Relaxed structures from a DFT study of Mo(CH3NCH2)(N(CH3)2)3 adsorbed on Si-terminated Mo3Si(110)

They can include metastable forms and reference structures, such as a clean host or a free molecule. Learned potentials proposed many of the starting structures, and made any amorphous part.

A slab (C8H23Mo73N4Si36), relaxed in rev-vdW-DF2 with the first 48 atoms held:
144
Lattice="14.6733 0 0 -4.8911 13.8341 0 0 0 25" pbc="T T F"
Si 7.337 0 6
Si 3.261 1.153 6
Si -0.815 2.306 6
Si 9.782 3.459 6
Si 5.706 4.611 6
Si 1.63 5.764 6
Si -2.446 6.917 6
Si 8.152 8.07 6
Si 4.076 9.223 6
Si 0 10.376 6
Si -4.076 11.528 6
Si 6.522 12.681 6
Mo 0.815 0.288 6.865
Mo 9.782 0.865 6.865
Mo 7.337 2.594 6.865
Mo 1.63 3.17 6.865
Mo -0.815 4.9 6.865
Mo 8.152 5.476 6.865
Mo 5.706 7.205 6.865
Mo 0 7.782 6.865
Mo -2.446 9.511 6.865
Mo 6.521 10.087 6.865
Mo 4.076 11.817 6.865
Mo -1.63 12.393 6.865
Mo 5.299 0.576 7.729
Mo 12.635 0.576 7.729
Mo 4.484 2.882 7.729
Mo 11.82 2.882 7.729
Mo 3.668 5.188 7.729
Mo 11.005 5.188 7.729
Mo 2.853 7.493 7.729
Mo 10.19 7.493 7.729
Mo 2.038 9.799 7.729
Mo 9.375 9.799 7.729
Mo 1.223 12.105 7.729
Mo 8.559 12.105 7.729
Mo 8.152 0.288 8.594
Mo 2.446 0.865 8.594
Mo 0 2.594 8.594
Mo 8.967 3.17 8.594
Mo 6.522 4.9 8.594
Mo 0.815 5.476 8.594
Mo -1.63 7.205 8.594
Mo 7.337 7.782 8.594
Mo 4.891 9.511 8.594
Mo -0.815 10.087 8.594
Mo -3.261 11.817 8.594
Mo 5.706 12.393 8.594
Si 0.011 0.003 9.429
Si 10.583 1.149 9.433
Si 6.539 2.314 9.439
Si 2.429 3.46 9.432
Si -1.62 4.614 9.432
Si 8.959 5.757 9.43
Si -3.245 9.229 9.434
Si 7.33 10.373 9.427
Si 3.284 11.529 9.438
Si -0.829 12.668 9.437
Si 4.896 6.923 9.45
Si 0.805 8.067 9.453
Mo 4.171 1.461 10.292
Mo 12.94 1.986 10.319
Mo 10.69 3.786 10.328
Mo 4.804 4.317 10.322
Mo 2.505 6.109 10.322
Mo 11.321 6.593 10.324
Mo 9.072 8.394 10.323
Mo 3.193 8.9 10.32
Mo 0.91 10.677 10.293
Mo 9.687 11.205 10.322
Mo 7.437 13.004 10.322
Mo 1.54 13.499 10.311
Mo 6.956 6.341 11.141
Mo 6.143 8.656 11.149
Mo 5.328 10.969 11.149
Mo 1.21 1.716 11.152
Mo 8.566 1.733 11.159
Mo 0.386 4.025 11.156
Mo 7.746 4.041 11.172
Mo -0.409 6.332 11.174
Mo -1.224 8.639 11.172
Mo -2.041 10.947 11.16
Mo -2.864 13.25 11.155
Mo 4.491 13.266 11.156
Mo 3.143 3.677 11.995
Mo 11.338 1.417 12.113
Mo 5.768 2.035 12.073
Mo 12.299 4.347 12.119
Mo 9.707 6.023 12.116
Mo 10.666 8.96 12.118
Mo 8.085 10.637 12.111
Mo 2.522 11.288 12.059
Mo -0.08 12.925 12.094
Mo 9.042 13.568 12.112
Mo 4.187 6.728 12.151
Mo 1.579 8.284 12.25
Si 3.347 1.169 12.671
Si 13.778 2.27 12.692
Si 9.862 3.487 12.701
Si 12.137 6.888 12.694
Si 8.232 8.089 12.695
Si 4.111 9.261 12.727
Si 0.091 10.388 12.674
Si 10.525 11.498 12.695
Si 6.603 12.714 12.695
Si 2.359 13.82 12.673
Si 5.641 4.545 12.759
Si 1.668 5.705 12.765
H 5.705 7.134 14.15
N 5.381 5.075 14.413
C 4.876 6.427 14.365
Mo 2.686 7.647 14.391
H 2.364 10.823 14.422
N 1.553 5.71 14.614
H -0.378 6.584 14.647
N 4.049 9.519 14.567
H 3.973 11.65 14.633
H 3.275 4.479 14.886
C 3.356 10.777 14.916
H -0.339 4.84 15.022
H 5.969 8.675 14.995
H -0.283 8.763 15.056
H 5.895 10.444 15.054
H 1.703 3.673 15.205
C 0.189 5.801 15.164
C 2.269 4.617 15.307
C 5.338 9.519 15.288
H 4.497 6.703 15.387
H 6.43 3.611 15.479
C 6.127 4.664 15.589
H 7.041 5.274 15.739
N 1.616 8.405 15.899
C 0.263 8.915 15.994
H 3.16 10.832 16
H 0.235 6.029 16.241
H 0.274 10.004 16.21
H 2.356 4.853 16.383
H 5.165 9.482 16.377
H 5.501 4.754 16.495
H -0.293 8.426 16.819
H 3.343 8.174 17.112
C 2.293 8.496 17.185
H 2.277 9.531 17.584
H 1.796 7.852 17.936

A slab (C8H23Mo73N4Si36), relaxed in rev-vdW-DF2 with the first 48 atoms held:
144
Lattice="14.6733 0 0 -4.8911 13.8341 0 0 0 25" pbc="T T F"
Si 7.337 0 6
Si 3.261 1.153 6
Si -0.815 2.306 6
Si 9.782 3.459 6
Si 5.706 4.611 6
Si 1.63 5.764 6
Si -2.446 6.917 6
Si 8.152 8.07 6
Si 4.076 9.223 6
Si 0 10.376 6
Si -4.076 11.528 6
Si 6.522 12.681 6
Mo 0.815 0.288 6.865
Mo 9.782 0.865 6.865
Mo 7.337 2.594 6.865
Mo 1.63 3.17 6.865
Mo -0.815 4.9 6.865
Mo 8.152 5.476 6.865
Mo 5.706 7.205 6.865
Mo 0 7.782 6.865
Mo -2.446 9.511 6.865
Mo 6.521 10.087 6.865
Mo 4.076 11.817 6.865
Mo -1.63 12.393 6.865
Mo 5.299 0.576 7.729
Mo 12.635 0.576 7.729
Mo 4.484 2.882 7.729
Mo 11.82 2.882 7.729
Mo 3.668 5.188 7.729
Mo 11.005 5.188 7.729
Mo 2.853 7.493 7.729
Mo 10.19 7.493 7.729
Mo 2.038 9.799 7.729
Mo 9.375 9.799 7.729
Mo 1.223 12.105 7.729
Mo 8.559 12.105 7.729
Mo 8.152 0.288 8.594
Mo 2.446 0.865 8.594
Mo 0 2.594 8.594
Mo 8.967 3.17 8.594
Mo 6.522 4.9 8.594
Mo 0.815 5.476 8.594
Mo -1.63 7.205 8.594
Mo 7.337 7.782 8.594
Mo 4.891 9.511 8.594
Mo -0.815 10.087 8.594
Mo -3.261 11.817 8.594
Mo 5.706 12.393 8.594
Si 10.583 1.148 9.428
Si 6.535 2.311 9.435
Si 2.436 3.461 9.447
Si -1.619 4.62 9.432
Si 8.955 5.761 9.435
Si 4.899 6.921 9.445
Si 0.797 8.062 9.439
Si -3.246 9.229 9.436
Si 7.322 10.371 9.439
Si 3.278 11.529 9.438
Si -0.834 12.676 9.442
Si -4.877 13.825 9.43
Mo 4.153 1.474 10.311
Mo 12.936 1.985 10.317
Mo 10.692 3.789 10.323
Mo 4.815 4.319 10.314
Mo 2.52 6.067 10.331
Mo 11.316 6.597 10.327
Mo 9.061 8.394 10.318
Mo 3.173 8.889 10.301
Mo 0.91 10.699 10.318
Mo 9.689 11.21 10.323
Mo 7.433 13.004 10.32
Mo 1.535 13.503 10.309
Mo 1.188 1.713 11.097
Mo 8.572 1.729 11.153
Mo 0.386 4.034 11.154
Mo 7.761 4.041 11.15
Mo -0.417 6.342 11.166
Mo 6.93 6.337 11.168
Mo 6.108 8.639 11.171
Mo -1.226 8.651 11.163
Mo -2.04 10.958 11.166
Mo 5.301 10.951 11.164
Mo -2.846 13.269 11.185
Mo 4.489 13.256 11.157
Mo 5.804 2.046 12.023
Mo 11.337 1.415 12.106
Mo 3.143 3.734 12.077
Mo 12.297 4.35 12.111
Mo 9.71 6.029 12.117
Mo 1.543 8.345 12.07
Mo 10.671 8.964 12.109
Mo 8.077 10.641 12.112
Mo 2.533 11.262 12.101
Mo -0.063 12.962 12.124
Mo 9.042 13.571 12.112
Mo 4.136 6.603 12.204
Si 3.376 1.224 12.739
Si 13.784 2.269 12.683
Si 9.86 3.484 12.694
Si 12.147 6.894 12.697
Si 8.234 8.109 12.683
Si 3.995 9.17 12.677
Si 0.073 10.426 12.682
Si 10.516 11.501 12.696
Si 6.601 12.709 12.693
Si 2.372 13.806 12.673
Si 5.697 4.582 12.774
Si 1.666 5.756 12.789
H 1.652 3.035 13.655
C 2.506 2.565 14.203
Mo 3.768 5.369 14.539
H 1.904 8.072 14.519
N 5.926 4.654 14.622
N 1.503 5.982 14.628
H 6.777 6.594 14.637
H 0.149 7.63 14.638
H 2.051 1.732 14.769
H 5.553 2.57 14.802
H 7.276 3.048 14.929
H 7.935 5.275 14.919
N 3.189 3.506 14.996
H -0.493 5.372 15.029
C 1.172 7.377 14.976
H 5.348 8.069 15.004
H 0.699 4.052 15.052
C 6.908 5.626 15.131
C 6.242 3.333 15.198
C 0.54 5.102 15.316
N 4.062 6.709 16
C 4.823 7.948 15.959
H 1.219 7.535 16.067
H 4.151 8.821 16.087
H 6.785 5.747 16.221
H 6.162 3.356 16.298
C 3.351 3.117 16.396
H 0.635 5.216 16.41
H 3.847 2.133 16.473
H 5.568 7.981 16.78
H 2.368 3.044 16.897
H 3.97 3.848 16.937
H 2.68 5.734 17.277
C 3.397 6.566 17.283
H 2.849 7.489 17.561
H 4.134 6.375 18.089

A slab (C8H23Mo73N4Si36), relaxed in rev-vdW-DF2 with the first 48 atoms held:
144
Lattice="14.6733 0 0 -4.8911 13.8341 0 0 0 25" pbc="T T F"
Si 7.337 0 6
Si 3.261 1.153 6
Si -0.815 2.306 6
Si 9.782 3.459 6
Si 5.706 4.611 6
Si 1.63 5.764 6
Si -2.446 6.917 6
Si 8.152 8.07 6
Si 4.076 9.223 6
Si 0 10.376 6
Si -4.076 11.528 6
Si 6.522 12.681 6
Mo 0.815 0.288 6.865
Mo 9.782 0.865 6.865
Mo 7.337 2.594 6.865
Mo 1.63 3.17 6.865
Mo -0.815 4.9 6.865
Mo 8.152 5.476 6.865
Mo 5.706 7.205 6.865
Mo 0 7.782 6.865
Mo -2.446 9.511 6.865
Mo 6.521 10.087 6.865
Mo 4.076 11.817 6.865
Mo -1.63 12.393 6.865
Mo 5.299 0.576 7.729
Mo 12.635 0.576 7.729
Mo 4.484 2.882 7.729
Mo 11.82 2.882 7.729
Mo 3.668 5.188 7.729
Mo 11.005 5.188 7.729
Mo 2.853 7.493 7.729
Mo 10.19 7.493 7.729
Mo 2.038 9.799 7.729
Mo 9.375 9.799 7.729
Mo 1.223 12.105 7.729
Mo 8.559 12.105 7.729
Mo 8.152 0.288 8.594
Mo 2.446 0.865 8.594
Mo 0 2.594 8.594
Mo 8.967 3.17 8.594
Mo 6.522 4.9 8.594
Mo 0.815 5.476 8.594
Mo -1.63 7.205 8.594
Mo 7.337 7.782 8.594
Mo 4.891 9.511 8.594
Mo -0.815 10.087 8.594
Mo -3.261 11.817 8.594
Mo 5.706 12.393 8.594
Si 0.017 0.01 9.434
Si 10.588 1.147 9.43
Si -1.617 4.614 9.427
Si 8.952 5.765 9.429
Si 4.918 6.908 9.439
Si 0.802 8.063 9.436
Si -3.248 9.228 9.43
Si 7.324 10.372 9.429
Si 3.275 11.541 9.437
Si -0.833 12.69 9.441
Si 6.523 2.313 9.461
Si 2.445 3.459 9.458
Mo 4.133 1.498 10.34
Mo 12.951 1.985 10.318
Mo 10.696 3.782 10.316
Mo 2.549 6.06 10.29
Mo 11.315 6.592 10.321
Mo 9.067 8.392 10.319
Mo 3.166 8.909 10.299
Mo 0.908 10.706 10.306
Mo 9.682 11.207 10.318
Mo 7.435 13.006 10.32
Mo 1.533 13.543 10.308
Mo 4.804 4.253 10.367
Mo 8.569 1.734 11.147
Mo 7.76 4.047 11.133
Mo -0.426 6.34 11.14
Mo -2.868 13.25 11.146
Mo 1.225 1.734 11.181
Mo 0.406 4.034 11.166
Mo 6.949 6.358 11.16
Mo -1.233 8.645 11.152
Mo 6.123 8.659 11.154
Mo -2.044 10.949 11.152
Mo 5.309 10.958 11.155
Mo 4.499 13.257 11.153
Mo 11.335 1.412 12.107
Mo 12.303 4.353 12.105
Mo 9.705 6.029 12.107
Mo 4.175 6.683 12.053
Mo 1.577 8.341 12.089
Mo 10.675 8.958 12.107
Mo 8.079 10.642 12.111
Mo 2.533 11.263 12.093
Mo -0.081 12.9 12.064
Mo 9.04 13.575 12.105
Mo 5.775 2.007 12.266
Mo 3.117 3.741 12.33
Si 1.678 5.848 12.625
Si 13.764 2.283 12.69
Si 9.864 3.491 12.685
Si 5.665 4.719 12.746
Si 12.152 6.888 12.691
Si 8.237 8.109 12.694
Si 4.003 9.205 12.681
Si 0.087 10.382 12.67
Si 10.52 11.497 12.684
Si 6.603 12.712 12.693
Si 2.393 13.769 12.673
Si 3.25 1.139 12.771
H 7.285 2.717 13.422
C 6.637 2.843 14.36
H 1.388 2.827 14.499
N 6.08 4.149 14.483
H -1.44 12.373 14.491
H 0.091 13.351 14.468
N 3.168 0.648 14.58
Mo 4.567 2.497 14.616
N 3.13 4.042 14.576
H 1.072 1.074 14.706
H 4.277 5.83 14.74
C -0.933 13.274 14.887
H 1.109 4.482 15.027
H -3.371 13.24 15.034
C 1.81 3.631 15.103
C 1.835 0.453 15.188
H 7.275 2.545 15.202
H 7.714 5.181 15.326
C 3.47 5.3 15.264
H 2.6 5.979 15.27
C 6.645 5.009 15.535
H 6.14 5.982 15.551
H 6.963 0.808 16.032
H -0.811 13.144 15.976
H 1.86 3.332 16.166
H 1.852 0.655 16.271
H 3.771 5.101 16.31
N 5.128 1.808 16.424
H 6.536 4.527 16.519
C 6.298 1.065 16.866
H 3.226 2.362 17.174
H 5.991 0.113 17.343
C 4.131 1.82 17.481
H 6.88 1.627 17.624
H 3.835 0.797 17.794
H 4.529 2.33 18.38

A slab (C8H23Mo73N4Si36), relaxed in rev-vdW-DF2 with the first 48 atoms held:
144
Lattice="14.6733 0 0 -4.8911 13.8341 0 0 0 25" pbc="T T F"
Si 7.337 0 6
Si 3.261 1.153 6
Si -0.815 2.306 6
Si 9.782 3.459 6
Si 5.706 4.611 6
Si 1.63 5.764 6
Si -2.446 6.917 6
Si 8.152 8.07 6
Si 4.076 9.223 6
Si 0 10.376 6
Si -4.076 11.528 6
Si 6.522 12.681 6
Mo 0.815 0.288 6.865
Mo 9.782 0.865 6.865
Mo 7.337 2.594 6.865
Mo 1.63 3.17 6.865
Mo -0.815 4.9 6.865
Mo 8.152 5.476 6.865
Mo 5.706 7.205 6.865
Mo 0 7.782 6.865
Mo -2.446 9.511 6.865
Mo 6.521 10.087 6.865
Mo 4.076 11.817 6.865
Mo -1.63 12.393 6.865
Mo 5.299 0.576 7.729
Mo 12.635 0.576 7.729
Mo 4.484 2.882 7.729
Mo 11.82 2.882 7.729
Mo 3.668 5.188 7.729
Mo 11.005 5.188 7.729
Mo 2.853 7.493 7.729
Mo 10.19 7.493 7.729
Mo 2.038 9.799 7.729
Mo 9.375 9.799 7.729
Mo 1.223 12.105 7.729
Mo 8.559 12.105 7.729
Mo 8.152 0.288 8.594
Mo 2.446 0.865 8.594
Mo 0 2.594 8.594
Mo 8.967 3.17 8.594
Mo 6.522 4.9 8.594
Mo 0.815 5.476 8.594
Mo -1.63 7.205 8.594
Mo 7.337 7.782 8.594
Mo 4.891 9.511 8.594
Mo -0.815 10.087 8.594
Mo -3.261 11.817 8.594
Mo 5.706 12.393 8.594
Si 0.014 0.004 9.431
Si 10.585 1.145 9.43
Si 6.528 2.305 9.447
Si 2.44 3.442 9.432
Si -1.615 4.617 9.429
Si 8.95 5.759 9.432
Si 4.909 6.915 9.438
Si 0.8 8.063 9.44
Si -3.25 9.226 9.429
Si 7.322 10.371 9.43
Si 3.28 11.546 9.435
Si -0.812 12.69 9.475
Mo 4.152 1.442 10.342
Mo 12.946 1.98 10.321
Mo 10.699 3.78 10.308
Mo 4.814 4.265 10.291
Mo 2.551 6.06 10.312
Mo 11.314 6.594 10.317
Mo 9.064 8.393 10.317
Mo 3.166 8.893 10.303
Mo 0.898 10.729 10.291
Mo 9.684 11.207 10.315
Mo 7.435 13.008 10.322
Mo 1.546 13.546 10.348
Mo 1.207 1.725 11.157
Mo 8.568 1.731 11.151
Mo 0.406 4.036 11.154
Mo 7.746 4.032 11.159
Mo -0.41 6.337 11.155
Mo 6.933 6.337 11.158
Mo -1.236 8.639 11.151
Mo 6.119 8.646 11.154
Mo -2.05 10.947 11.158
Mo 5.307 10.953 11.153
Mo -2.862 13.249 11.178
Mo 4.493 13.267 11.158
Mo 2.545 11.286 12.042
Mo 11.34 1.419 12.115
Mo 3.071 3.684 12.131
Mo 12.301 4.349 12.105
Mo 9.707 6.029 12.108
Mo 4.176 6.644 12.089
Mo 1.575 8.333 12.099
Mo 10.668 8.955 12.112
Mo 8.068 10.633 12.104
Mo 9.034 13.569 12.115
Mo 5.784 1.998 12.217
Mo -0.095 12.921 12.293
Si 0.091 10.364 12.628
Si 13.775 2.28 12.692
Si 9.867 3.502 12.664
Si 5.618 4.554 12.67
Si 1.709 5.815 12.685
Si 12.148 6.888 12.69
Si 8.228 8.095 12.69
Si 3.999 9.197 12.672
Si 10.498 11.483 12.683
Si 6.599 12.708 12.691
Si 7.371 -0.001 12.828
Si 3.224 1.163 12.783
C 2.982 3.166 14.271
Mo 5.351 0.96 14.515
H 7.952 2.404 14.511
H 1.915 3.323 14.518
N -0.295 12.783 14.515
H -2.428 13.063 14.466
N 7.697 0.294 14.633
N 3.277 1.723 14.564
H -1.875 11.387 14.581
H 9.467 1.474 14.716
H 3.34 12.055 14.842
H 3.587 3.811 14.928
H 1.563 11.841 14.925
C -1.672 12.417 14.92
C 8.401 1.535 15.008
H 5.867 4.012 15.303
H 0.147 10.864 15.306
C 0.555 11.892 15.325
C 3.516 13.027 15.324
H 4.605 13.203 15.262
H 1.484 1.173 15.596
C 2.553 1.363 15.802
H -1.774 12.432 16.021
H 8.35 1.678 16.1
N 5.721 2.072 16.119
H 2.981 0.495 16.309
C 5.951 3.495 16.269
H 0.579 12.219 16.383
H 3.228 12.968 16.387
H 2.626 2.222 16.487
H 6.964 3.689 16.677
H 5.222 3.941 16.975
H 5.631 0.301 17.275
C 5.804 1.382 17.393
H 6.801 1.517 17.86
H 5.051 1.771 18.107
